Relaxed structures from a DFT study of F at the coincidence interface of Rh(111) with N-terminated WC-type TaN(0001)

They can include metastable forms and reference structures, such as a clean host or a free molecule. Learned potentials proposed many of the starting structures, and made any amorphous part.

A periodic cell (FN52Rh95Ta39), relaxed in r2SCAN with the first 42 atoms held:
187
Lattice="10.7495 0 0 -5.3747 9.3093 0 -5.3747 3.1031 22.7178" pbc="T T T"
Ta 5.364 3.093 19.242
Ta -2.479 3.802 19.221
Ta 3.282 5.258 19.212
Ta -4.564 5.951 19.209
Ta -1.654 6.655 19.212
Ta 1.223 7.398 19.221
Ta -6.622 8.13 19.209
Ta -3.706 8.823 19.209
Ta -0.821 9.541 19.242
Ta -8.687 10.27 19.242
Ta -5.771 10.991 19.212
Ta -2.888 11.704 19.221
Ta 0.41 4.532 19.253
N -2.947 5.473 20.343
N 2.905 6.968 20.343
N -4.964 7.635 20.312
N -4.101 10.463 20.343
N -0.821 3.292 20.441
N 2.099 4.085 20.441
N -5.826 4.811 20.35
N -0.047 6.218 20.441
N -2.087 8.3 20.35
N 0.832 9.041 20.45
N -6.979 9.793 20.35
N -1.27 11.221 20.45
N -9.081 11.952 20.45
Rh 0.444 7.637 22.11
Rh -7.671 12.317 22.11
Rh -2.291 12.259 22.11
Rh 1.814 5.198 22.228
Rh -6.22 5.251 22.236
Rh -3.533 5.37 22.234
Rh -0.868 5.414 22.228
Rh -7.641 7.527 22.234
Rh -2.272 7.739 22.236
Rh -9.038 9.901 22.182
Rh -6.401 9.914 22.236
Rh -3.719 10.006 22.234
Rh -0.965 10.03 22.182
Rh -10.265 12.283 22.182
Rh -5.089 12.293 22.228
Rh -4.964 7.635 22.28
Rh 8.505 1.444 1.685
Rh 0.462 1.459 1.694
Rh 3.14 1.482 1.673
Rh 5.799 1.457 1.692
Rh -0.908 3.77 1.704
Rh 1.778 3.801 1.703
Rh 4.46 3.811 1.682
Rh 7.144 3.759 1.675
Rh -2.28 6.085 1.693
Rh 0.407 6.106 1.702
Rh 3.099 6.143 1.688
Rh 5.788 6.106 1.661
Rh -3.586 8.443 1.665
Rh -0.94 8.431 1.687
Rh 1.748 8.448 1.669
Rh 4.457 8.461 1.655
Rh -0.908 0.703 3.862
Rh 1.779 0.708 3.881
Rh 4.471 0.708 3.873
Rh 7.153 0.701 3.859
Rh -2.257 3.029 3.877
Rh 0.436 3.032 3.886
Rh 3.13 3.04 3.885
Rh 5.814 3.03 3.864
Rh -3.598 5.36 3.873
Rh -0.912 5.36 3.888
Rh 1.785 5.366 3.884
Rh 4.477 5.361 3.863
Rh -4.934 7.689 3.857
Rh -2.248 7.692 3.868
Rh 0.441 7.689 3.869
Rh 3.131 7.69 3.867
Rh -3.581 6.927 6.046
Rh 4.473 6.929 6.044
Rh -0.899 2.285 6.069
Rh 1.798 2.288 6.067
Rh 4.475 2.274 6.083
Rh 7.157 2.277 6.078
Rh -2.244 4.596 6.076
Rh 0.45 4.608 6.078
Rh 3.129 4.604 6.074
Rh 5.811 4.595 6.067
Rh -0.885 6.928 6.066
Rh 1.796 6.937 6.077
Rh -4.93 9.265 6.073
Rh -2.227 9.261 6.056
Rh 0.448 9.263 6.069
Rh 3.126 9.268 6.059
Rh 0.432 1.55 8.246
Rh -2.203 6.209 8.236
Rh 5.849 6.166 8.224
Rh -3.561 8.518 8.219
Rh 1.821 8.519 8.249
Rh 4.511 8.508 8.165
Rh 3.12 1.528 8.276
Rh 5.826 1.516 8.258
Rh 8.5 1.534 8.264
Rh 4.478 3.808 8.277
Rh -0.911 3.897 8.27
Rh 1.789 3.881 8.321
Rh 7.175 3.856 8.27
Rh 0.525 6.216 8.28
Rh 3.181 6.161 8.281
Rh -0.865 8.526 8.265
F 3.8 8.107 10.284
Rh 0.342 3.125 10.436
Rh 4.643 5.3 10.398
Rh -3.475 5.458 10.414
Rh -0.751 5.574 10.431
Rh -4.817 7.691 10.387
Rh -2.229 7.812 10.402
Rh -3.667 10.083 10.404
Rh 5.884 3.058 10.478
Rh 0.555 7.84 10.466
Rh -0.941 10.134 10.503
Rh 1.792 10.094 10.451
Rh -6.301 10.165 10.459
Rh 2.993 3.104 10.56
Rh -2.221 3.198 10.56
Rh 2.097 5.693 10.649
N 4.114 1.869 12.229
N 7.019 2.587 12.194
N -0.848 3.259 12.229
N 2.073 3.992 12.232
N 0.801 8.996 12.187
N 4.915 4.773 12.307
N -2.971 5.452 12.324
N -0.101 6.111 12.268
N 2.82 6.818 12.27
N -5.004 7.598 12.329
N -2.132 8.259 12.324
N -7.016 9.734 12.276
N -4.111 10.415 12.319
Ta 2.475 2.339 13.438
Ta 5.36 3.057 13.418
Ta -2.507 3.759 13.434
Ta 0.391 4.466 13.426
Ta 3.254 5.206 13.443
Ta 1.194 7.34 13.408
Ta -6.686 8.066 13.414
Ta -0.843 9.497 13.411
Ta 2.041 10.216 13.406
Ta -5.808 10.936 13.434
Ta -4.597 5.918 13.453
Ta -1.679 6.611 13.45
Ta -3.746 8.784 13.456
N -3.74 2.585 14.905
N -0.843 3.298 14.918
N 2.042 4.022 14.927
N 4.936 4.737 14.933
N -2.916 5.438 14.937
N -0.027 6.159 14.925
N 2.848 6.891 14.925
N -4.992 7.606 14.932
N -2.076 8.322 14.933
N 0.799 9.037 14.9
N -7.06 9.757 14.916
N -4.141 10.473 14.934
N -1.246 11.188 14.912
Ta 2.47 2.362 16.331
Ta 5.36 3.075 16.33
Ta -2.496 3.785 16.33
Ta 0.396 4.506 16.335
Ta 3.284 5.227 16.33
Ta -4.568 5.936 16.329
Ta -1.67 6.65 16.331
Ta 1.216 7.374 16.323
Ta -6.64 8.093 16.317
Ta -3.733 8.805 16.328
Ta -0.839 9.522 16.328
Ta 2.048 10.237 16.324
Ta -5.801 10.953 16.326
N -0.829 3.321 17.743
N 2.052 4.048 17.744
N 4.943 4.748 17.73
N -2.909 5.452 17.724
N -0.015 6.18 17.743
N 2.865 6.917 17.72
N -4.978 7.62 17.714
N -2.069 8.334 17.73
N -7.044 9.775 17.726
N -4.128 10.491 17.723
N -3.731 2.599 17.752
N 0.809 9.055 17.75
N -1.244 11.205 17.752

A periodic cell (FN52Rh95Ta39), relaxed in r2SCAN with the first 42 atoms held:
187
Lattice="10.7495 0 0 -5.3747 9.3093 0 -5.3747 3.1031 22.7178" pbc="T T T"
Ta 5.364 3.093 19.242
Ta -2.479 3.802 19.221
Ta 3.282 5.258 19.212
Ta -4.564 5.951 19.209
Ta -1.654 6.655 19.212
Ta 1.223 7.398 19.221
Ta -6.622 8.13 19.209
Ta -3.706 8.823 19.209
Ta -0.821 9.541 19.242
Ta -8.687 10.27 19.242
Ta -5.771 10.991 19.212
Ta -2.888 11.704 19.221
Ta 0.41 4.532 19.253
N -2.947 5.473 20.343
N 2.905 6.968 20.343
N -4.964 7.635 20.312
N -4.101 10.463 20.343
N -0.821 3.292 20.441
N 2.099 4.085 20.441
N -5.826 4.811 20.35
N -0.047 6.218 20.441
N -2.087 8.3 20.35
N 0.832 9.041 20.45
N -6.979 9.793 20.35
N -1.27 11.221 20.45
N -9.081 11.952 20.45
Rh 0.444 7.637 22.11
Rh -7.671 12.317 22.11
Rh -2.291 12.259 22.11
Rh 1.814 5.198 22.228
Rh -6.22 5.251 22.236
Rh -3.533 5.37 22.234
Rh -0.868 5.414 22.228
Rh -7.641 7.527 22.234
Rh -2.272 7.739 22.236
Rh -9.038 9.901 22.182
Rh -6.401 9.914 22.236
Rh -3.719 10.006 22.234
Rh -0.965 10.03 22.182
Rh -10.265 12.283 22.182
Rh -5.089 12.293 22.228
Rh -4.964 7.635 22.28
Rh 0.438 1.426 1.691
Rh 3.113 1.448 1.684
Rh 5.782 1.427 1.692
Rh 8.488 1.413 1.685
Rh -0.925 3.74 1.705
Rh 7.126 3.729 1.674
Rh 1.754 3.77 1.703
Rh 4.438 3.78 1.682
Rh -2.299 6.051 1.69
Rh 0.388 6.076 1.705
Rh 3.074 6.112 1.692
Rh 5.763 6.069 1.651
Rh -3.612 8.398 1.666
Rh -0.955 8.397 1.687
Rh 1.727 8.418 1.676
Rh 4.431 8.428 1.654
Rh -4.971 7.635 3.847
Rh -0.949 0.645 3.865
Rh 1.745 0.647 3.869
Rh 7.117 0.647 3.867
Rh 4.436 0.653 3.869
Rh -2.292 2.971 3.878
Rh 0.402 2.973 3.889
Rh 3.095 2.973 3.873
Rh 5.781 2.974 3.863
Rh -3.633 5.306 3.868
Rh -0.946 5.305 3.885
Rh 1.753 5.314 3.89
Rh 4.44 5.307 3.862
Rh -2.285 7.639 3.866
Rh 0.404 7.638 3.88
Rh 3.092 7.634 3.872
Rh -3.626 6.852 6.035
Rh 4.428 6.871 6.029
Rh -4.967 9.184 6.046
Rh -0.946 2.205 6.063
Rh 1.753 2.2 6.071
Rh 4.429 2.186 6.075
Rh 7.112 2.202 6.088
Rh -2.295 4.518 6.069
Rh 0.413 4.539 6.078
Rh 3.08 4.52 6.051
Rh 5.748 4.525 6.072
Rh -0.933 6.853 6.058
Rh 1.762 6.851 6.107
Rh -2.273 9.174 6.07
Rh 0.406 9.177 6.088
Rh 3.08 9.18 6.078
Rh 0.346 1.416 8.247
Rh -2.287 6.118 8.241
Rh 5.869 6.123 8.206
Rh -3.632 8.429 8.233
Rh 4.42 8.425 8.23
Rh 3.058 1.393 8.277
Rh 5.76 1.428 8.271
Rh 8.422 1.434 8.277
Rh 4.432 3.633 8.257
Rh 1.698 3.694 8.266
Rh -0.982 3.78 8.257
Rh 7.103 3.767 8.286
Rh 0.456 6.085 8.254
Rh -0.909 8.418 8.274
Rh 1.77 8.382 8.278
F 3.713 5.714 8.529
Rh 0.23 2.969 10.433
Rh 1.729 5.19 10.409
Rh -3.608 5.38 10.444
Rh -0.914 5.416 10.408
Rh -5.01 7.63 10.371
Rh 3.092 7.575 10.427
Rh -2.29 7.713 10.424
Rh -6.415 9.937 10.427
Rh -3.742 9.967 10.433
Rh 2.965 2.937 10.525
Rh 5.795 2.985 10.492
Rh -2.341 3.072 10.531
Rh 4.376 5.27 10.502
Rh 0.481 7.58 10.51
Rh 1.7 9.913 10.501
Rh -0.989 10.007 10.506
N 4.126 1.908 12.199
N 7.038 2.634 12.197
N -0.811 3.284 12.231
N 2.111 4.08 12.222
N -0.055 6.228 12.221
N 0.827 9.063 12.203
N 4.945 4.818 12.289
N -2.947 5.474 12.31
N 2.906 6.978 12.312
N -4.967 7.638 12.342
N -2.1 8.31 12.301
N -6.972 9.791 12.311
N -4.103 10.46 12.316
Ta 2.495 2.396 13.43
Ta 5.37 3.097 13.413
Ta -2.473 3.799 13.43
Ta 0.413 4.536 13.401
Ta 3.282 5.259 13.431
Ta -1.655 6.656 13.44
Ta 1.217 7.401 13.426
Ta -6.625 8.13 13.448
Ta -0.823 9.544 13.416
Ta 2.063 10.27 13.415
Ta -5.766 10.994 13.447
Ta -4.557 5.956 13.452
Ta -3.702 8.823 13.453
N -3.723 2.615 14.903
N -0.818 3.341 14.916
N 2.063 4.066 14.911
N 4.956 4.763 14.92
N -2.895 5.467 14.932
N -0.007 6.197 14.913
N 2.874 6.93 14.93
N -4.963 7.636 14.941
N -2.059 8.352 14.928
N 0.817 9.072 14.904
N -7.036 9.792 14.93
N -4.116 10.511 14.934
N -1.235 11.221 14.903
Ta 2.485 2.39 16.327
Ta 5.373 3.098 16.326
Ta -2.481 3.81 16.327
Ta 0.412 4.533 16.327
Ta 3.3 5.252 16.325
Ta -4.552 5.958 16.328
Ta -1.655 6.673 16.327
Ta 1.232 7.399 16.326
Ta -6.622 8.118 16.328
Ta -3.715 8.831 16.329
Ta -0.827 9.547 16.328
Ta 2.062 10.263 16.328
Ta -5.783 10.982 16.329
N -0.819 3.339 17.741
N 2.061 4.064 17.74
N 4.951 4.764 17.728
N -2.899 5.466 17.722
N -0.007 6.195 17.74
N 2.875 6.931 17.721
N -4.964 7.635 17.715
N -2.059 8.349 17.729
N -7.034 9.793 17.729
N -4.116 10.508 17.723
N -3.723 2.615 17.751
N 0.817 9.071 17.751
N -1.236 11.221 17.751

A periodic cell (FN52Rh95Ta39), relaxed in r2SCAN with the first 42 atoms held:
187
Lattice="10.7495 0 0 -5.3747 9.3093 0 -5.3747 3.1031 22.7178" pbc="T T T"
Ta 5.364 3.093 19.242
Ta -2.479 3.802 19.221
Ta 3.282 5.258 19.212
Ta -4.564 5.951 19.209
Ta -1.654 6.655 19.212
Ta 1.223 7.398 19.221
Ta -6.622 8.13 19.209
Ta -3.706 8.823 19.209
Ta -0.821 9.541 19.242
Ta -8.687 10.27 19.242
Ta -5.771 10.991 19.212
Ta -2.888 11.704 19.221
Ta 0.41 4.532 19.253
N -2.947 5.473 20.343
N 2.905 6.968 20.343
N -4.964 7.635 20.312
N -4.101 10.463 20.343
N -0.821 3.292 20.441
N 2.099 4.085 20.441
N -5.826 4.811 20.35
N -0.047 6.218 20.441
N -2.087 8.3 20.35
N 0.832 9.041 20.45
N -6.979 9.793 20.35
N -1.27 11.221 20.45
N -9.081 11.952 20.45
Rh 0.444 7.637 22.11
Rh -7.671 12.317 22.11
Rh -2.291 12.259 22.11
Rh 1.814 5.198 22.228
Rh -6.22 5.251 22.236
Rh -3.533 5.37 22.234
Rh -0.868 5.414 22.228
Rh -7.641 7.527 22.234
Rh -2.272 7.739 22.236
Rh -9.038 9.901 22.182
Rh -6.401 9.914 22.236
Rh -3.719 10.006 22.234
Rh -0.965 10.03 22.182
Rh -10.265 12.283 22.182
Rh -5.089 12.293 22.228
Rh -4.964 7.635 22.28
Rh 0.445 1.434 1.686
Rh 5.784 1.435 1.693
Rh 8.491 1.422 1.684
Rh 3.12 1.453 1.673
Rh -0.917 3.746 1.711
Rh 7.125 3.733 1.675
Rh 1.759 3.782 1.701
Rh 4.442 3.787 1.683
Rh -2.297 6.066 1.696
Rh 0.394 6.086 1.703
Rh 3.081 6.121 1.69
Rh 5.768 6.08 1.655
Rh -3.603 8.412 1.651
Rh -0.952 8.407 1.683
Rh 1.731 8.429 1.674
Rh 4.439 8.437 1.655
Rh -0.939 0.659 3.859
Rh 1.759 0.662 3.863
Rh 4.444 0.672 3.867
Rh 7.123 0.664 3.867
Rh -2.288 2.989 3.876
Rh 0.411 2.99 3.879
Rh 3.109 2.989 3.876
Rh 5.787 2.991 3.87
Rh -3.629 5.321 3.87
Rh -0.937 5.323 3.882
Rh 1.763 5.327 3.886
Rh 4.449 5.32 3.865
Rh -4.965 7.648 3.85
Rh -2.278 7.649 3.853
Rh 0.413 7.657 3.877
Rh 3.103 7.653 3.872
Rh -0.945 2.234 6.045
Rh 1.758 2.232 6.046
Rh -3.622 6.861 6.036
Rh -4.948 9.223 6.046
Rh -2.259 9.193 6.035
Rh 4.423 2.204 6.112
Rh 7.113 2.223 6.09
Rh -2.293 4.538 6.068
Rh 0.41 4.549 6.057
Rh 3.1 4.529 6.075
Rh 5.769 4.535 6.068
Rh -0.93 6.875 6.059
Rh 1.754 6.888 6.068
Rh 4.433 6.888 6.051
Rh 0.402 9.219 6.1
Rh 3.095 9.217 6.071
Rh 0.285 1.494 8.218
Rh 1.741 3.773 8.246
Rh -2.249 6.125 8.239
Rh 3.133 6.072 8.247
Rh 5.8 6.108 8.23
Rh -3.636 8.332 8.187
Rh 4.437 8.432 8.243
Rh 5.751 1.445 8.274
Rh 8.447 1.471 8.281
Rh 4.417 3.714 8.284
Rh -0.977 3.826 8.251
Rh 7.11 3.79 8.274
Rh 0.458 6.125 8.255
Rh -0.879 8.43 8.275
Rh 1.779 8.44 8.283
F -2.881 10.354 8.494
Rh 0.31 3.043 10.38
Rh 1.84 5.247 10.409
Rh 4.531 5.293 10.417
Rh -3.55 5.426 10.439
Rh -0.854 5.471 10.426
Rh 3.162 7.584 10.439
Rh -4.94 7.693 10.384
Rh -2.251 7.769 10.406
Rh -6.351 9.975 10.439
Rh 5.838 3.009 10.461
Rh -0.933 10.038 10.492
Rh 1.758 9.964 10.489
Rh -3.629 10.118 10.475
Rh 3.096 2.999 10.59
Rh -2.277 3.112 10.567
Rh 0.521 7.663 10.558
N 4.116 1.915 12.202
N 7.042 2.62 12.194
N -0.828 3.269 12.218
N 2.113 4.073 12.219
N -0.058 6.213 12.228
N 0.842 9.034 12.203
N 4.935 4.814 12.301
N -2.943 5.477 12.318
N 2.908 6.956 12.311
N -4.96 7.634 12.347
N -2.102 8.293 12.307
N -6.977 9.767 12.3
N -4.114 10.433 12.321
Ta 2.488 2.387 13.435
Ta 5.368 3.091 13.413
Ta -2.478 3.792 13.434
Ta 0.409 4.518 13.392
Ta 3.282 5.25 13.447
Ta -4.566 5.942 13.45
Ta -1.651 6.645 13.449
Ta 1.219 7.386 13.433
Ta -6.625 8.118 13.45
Ta -0.819 9.534 13.407
Ta 2.066 10.263 13.414
Ta -5.776 10.982 13.443
Ta -3.7 8.811 13.459
N -3.724 2.608 14.904
N -0.821 3.332 14.915
N 2.059 4.054 14.914
N 4.953 4.756 14.928
N -2.897 5.457 14.935
N -0.007 6.186 14.917
N 2.872 6.923 14.934
N -4.964 7.628 14.943
N -2.056 8.345 14.93
N 0.815 9.066 14.902
N -7.038 9.787 14.927
N -4.119 10.5 14.932
N -1.235 11.213 14.903
Ta 2.483 2.383 16.328
Ta 5.372 3.092 16.328
Ta -2.482 3.804 16.328
Ta 0.411 4.526 16.327
Ta 3.297 5.246 16.328
Ta -4.553 5.952 16.329
Ta -1.655 6.667 16.329
Ta 1.231 7.394 16.328
Ta -6.623 8.113 16.329
Ta -3.716 8.825 16.33
Ta -0.827 9.542 16.327
Ta 2.061 10.257 16.328
Ta -5.785 10.976 16.328
N -0.819 3.335 17.741
N 2.059 4.06 17.741
N 4.951 4.76 17.729
N -2.9 5.463 17.723
N -0.007 6.19 17.741
N 2.875 6.928 17.723
N -4.964 7.632 17.716
N -2.059 8.346 17.729
N -7.034 9.79 17.729
N -4.118 10.505 17.723
N -3.724 2.612 17.751
N 0.817 9.068 17.751
N -1.237 11.216 17.751

A periodic cell (FN52Rh95Ta39), relaxed in r2SCAN with the first 42 atoms held:
187
Lattice="10.7495 0 0 -5.3747 9.3093 0 -5.3747 3.1031 22.7178" pbc="T T T"
Ta 5.364 3.093 19.242
Ta -2.479 3.802 19.221
Ta 3.282 5.258 19.212
Ta -4.564 5.951 19.209
Ta -1.654 6.655 19.212
Ta 1.223 7.398 19.221
Ta -6.622 8.13 19.209
Ta -3.706 8.823 19.209
Ta -0.821 9.541 19.242
Ta -8.687 10.27 19.242
Ta -5.771 10.991 19.212
Ta -2.888 11.704 19.221
Ta 0.41 4.532 19.253
N -2.947 5.473 20.343
N 2.905 6.968 20.343
N -4.964 7.635 20.312
N -4.101 10.463 20.343
N -0.821 3.292 20.441
N 2.099 4.085 20.441
N -5.826 4.811 20.35
N -0.047 6.218 20.441
N -2.087 8.3 20.35
N 0.832 9.041 20.45
N -6.979 9.793 20.35
N -1.27 11.221 20.45
N -9.081 11.952 20.45
Rh 0.444 7.637 22.11
Rh -7.671 12.317 22.11
Rh -2.291 12.259 22.11
Rh 1.814 5.198 22.228
Rh -6.22 5.251 22.236
Rh -3.533 5.37 22.234
Rh -0.868 5.414 22.228
Rh -7.641 7.527 22.234
Rh -2.272 7.739 22.236
Rh -9.038 9.901 22.182
Rh -6.401 9.914 22.236
Rh -3.719 10.006 22.234
Rh -0.965 10.03 22.182
Rh -10.265 12.283 22.182
Rh -5.089 12.293 22.228
Rh -4.964 7.635 22.28
Rh 0.449 1.432 1.689
Rh 3.124 1.447 1.677
Rh 5.795 1.436 1.689
Rh 8.495 1.421 1.684
Rh -0.918 3.748 1.702
Rh 7.134 3.735 1.674
Rh 1.764 3.778 1.702
Rh 4.449 3.783 1.684
Rh -2.291 6.06 1.689
Rh 0.397 6.084 1.702
Rh 3.087 6.118 1.687
Rh 5.773 6.078 1.653
Rh -3.598 8.408 1.652
Rh -0.95 8.406 1.688
Rh 1.735 8.428 1.674
Rh 4.444 8.434 1.653
Rh -0.929 0.654 3.858
Rh 1.767 0.658 3.867
Rh 4.45 0.666 3.868
Rh 7.135 0.656 3.874
Rh -2.277 2.985 3.871
Rh 0.42 2.984 3.879
Rh 3.112 2.986 3.873
Rh 5.795 2.991 3.874
Rh -3.62 5.32 3.864
Rh -0.933 5.32 3.88
Rh 1.767 5.322 3.88
Rh 4.455 5.318 3.858
Rh -4.955 7.645 3.852
Rh 3.111 7.646 3.865
Rh -2.27 7.652 3.861
Rh 0.418 7.652 3.874
Rh -0.929 2.22 6.049
Rh -3.614 6.858 6.044
Rh -4.954 9.205 6.038
Rh 1.771 2.222 6.065
Rh 4.452 2.214 6.079
Rh 7.131 2.215 6.081
Rh -2.275 4.532 6.059
Rh 0.42 4.545 6.056
Rh 3.106 4.548 6.058
Rh 5.785 4.539 6.063
Rh -0.921 6.868 6.063
Rh 1.762 6.88 6.065
Rh 4.451 6.881 6.054
Rh -2.273 9.187 6.091
Rh 0.421 9.202 6.082
Rh 3.105 9.207 6.065
Rh 0.375 1.439 8.231
Rh 1.757 3.737 8.241
Rh -0.954 3.803 8.233
Rh -2.259 6.128 8.239
Rh 0.471 6.113 8.24
Rh 3.151 6.085 8.249
Rh 5.79 6.086 8.236
Rh -3.615 8.424 8.186
Rh 4.447 8.43 8.239
Rh 3.102 1.438 8.266
Rh 5.799 1.446 8.261
Rh 8.453 1.459 8.265
Rh 4.457 3.747 8.273
Rh 7.136 3.789 8.269
Rh -0.891 8.448 8.267
Rh 1.794 8.421 8.278
F -4.326 7.951 10.221
Rh 0.292 3.026 10.39
Rh 1.858 5.224 10.402
Rh 4.505 5.269 10.42
Rh -3.538 5.373 10.42
Rh -0.812 5.419 10.4
Rh 3.184 7.575 10.431
Rh -6.391 10.01 10.422
Rh -3.702 10.075 10.418
Rh 3.025 2.931 10.522
Rh 5.856 3.009 10.486
Rh -2.273 3.1 10.525
Rh 0.503 7.623 10.529
Rh -2.115 7.683 10.457
Rh 1.747 9.932 10.482
Rh -0.947 10.042 10.472
N 4.108 1.903 12.203
N 7.027 2.633 12.2
N -0.819 3.271 12.22
N 2.103 4.087 12.219
N -0.072 6.205 12.23
N 0.824 9.049 12.196
N 4.936 4.808 12.292
N -2.973 5.46 12.312
N 2.896 6.979 12.302
N -2.104 8.326 12.314
N -7.001 9.781 12.291
N -4.085 10.436 12.324
N -4.973 7.634 12.426
Ta 2.481 2.4 13.425
Ta 5.358 3.092 13.409
Ta -2.474 3.793 13.424
Ta 0.406 4.525 13.404
Ta 3.279 5.265 13.432
Ta -4.577 5.969 13.447
Ta -1.673 6.657 13.438
Ta 1.204 7.39 13.425
Ta -6.617 8.122 13.44
Ta -0.825 9.538 13.415
Ta 2.055 10.268 13.411
Ta -5.774 10.974 13.439
Ta -3.738 8.8 13.469
N -3.729 2.615 14.898
N -0.825 3.335 14.911
N 2.055 4.062 14.911
N 4.945 4.761 14.924
N -2.901 5.467 14.933
N -0.015 6.193 14.913
N 2.868 6.925 14.929
N -2.062 8.345 14.934
N 0.814 9.066 14.899
N -7.041 9.791 14.925
N -4.13 10.507 14.937
N -1.244 11.217 14.899
N -4.971 7.63 14.998
Ta 2.478 2.387 16.326
Ta 5.367 3.095 16.326
Ta -2.486 3.808 16.325
Ta 0.407 4.53 16.327
Ta 3.293 5.249 16.325
Ta -4.557 5.954 16.336
Ta -1.659 6.67 16.328
Ta 1.227 7.396 16.325
Ta -6.628 8.116 16.335
Ta -3.72 8.828 16.34
Ta -0.831 9.544 16.328
Ta 2.058 10.261 16.326
Ta -5.79 10.98 16.328
N -3.726 2.614 17.75
N -0.822 3.337 17.741
N 2.058 4.062 17.74
N 4.948 4.76 17.729
N -2.901 5.463 17.724
N -0.01 6.193 17.741
N 2.87 6.929 17.723
N -4.968 7.633 17.723
N -2.06 8.347 17.732
N -7.038 9.793 17.729
N -4.12 10.509 17.725
N 0.815 9.069 17.75
N -1.239 11.219 17.75
